Relaxed structures from a DFT study of a free-standing (110) film of 8 cation layers cut from cubic (fluorite, Fm-3m) CeO2; with 1 × (O replaced by 2 F) on each face per 42 Å² cell

They can include metastable forms, forms that only their symmetry keeps from distorting, and reference structures, such as a clean host or a free molecule. Many lattices were held, and may come from another functional. Learned potentials proposed many of the starting structures, and made any amorphous part.

A film (16 Ce, 4 F and 30 O atoms), relaxed in r2SCAN+rVV10:
50
Lattice="5.4268 0 0 0 7.6747 0 0 0 31.5" pbc="T T F"
F 5.355 7.612 6.984
F 1.362 5.703 8.913
Ce 5.312 0.07 9.038
O 1.157 1.976 9.127
O 4.004 1.976 9.075
Ce 5.306 3.764 9.186
O 4.171 5.69 9.205
Ce 2.631 1.908 10.884
O 1.276 3.912 10.933
Ce 2.724 5.765 10.938
O 1.298 7.602 10.89
O 3.994 0.035 10.959
O 4.003 3.792 11.015
O 1.321 1.916 12.829
Ce 5.398 0.001 12.868
O 4.046 1.903 12.904
Ce 5.397 3.835 12.905
O 1.353 5.759 12.889
O 4.062 5.765 12.855
O 1.327 0.013 14.78
Ce 2.695 1.909 14.772
O 1.33 3.823 14.796
O 4.044 3.849 14.786
Ce 2.686 5.762 14.789
O 4.042 7.658 14.801
O 1.338 1.903 16.716
O 4.052 1.93 16.697
Ce 5.407 3.84 16.717
O 4.049 5.739 16.715
O 1.337 5.77 16.706
Ce 5.399 7.668 16.721
Ce 2.697 1.913 18.593
O 1.314 3.847 18.61
O 4.032 3.838 18.645
Ce 2.698 5.758 18.633
O 4.048 7.667 18.594
O 1.346 7.664 18.671
O 4.092 1.872 20.488
O 4.102 5.79 20.535
O 1.392 1.992 20.563
Ce 5.371 3.845 20.562
O 1.371 5.682 20.614
Ce 0.037 7.664 20.614
Ce 2.789 1.844 22.312
O 3.924 3.773 22.295
O 1.511 0.058 22.372
O 4.092 0.054 22.423
Ce 2.783 5.826 22.462
F 1.305 3.779 22.588
F 2.738 5.698 24.516
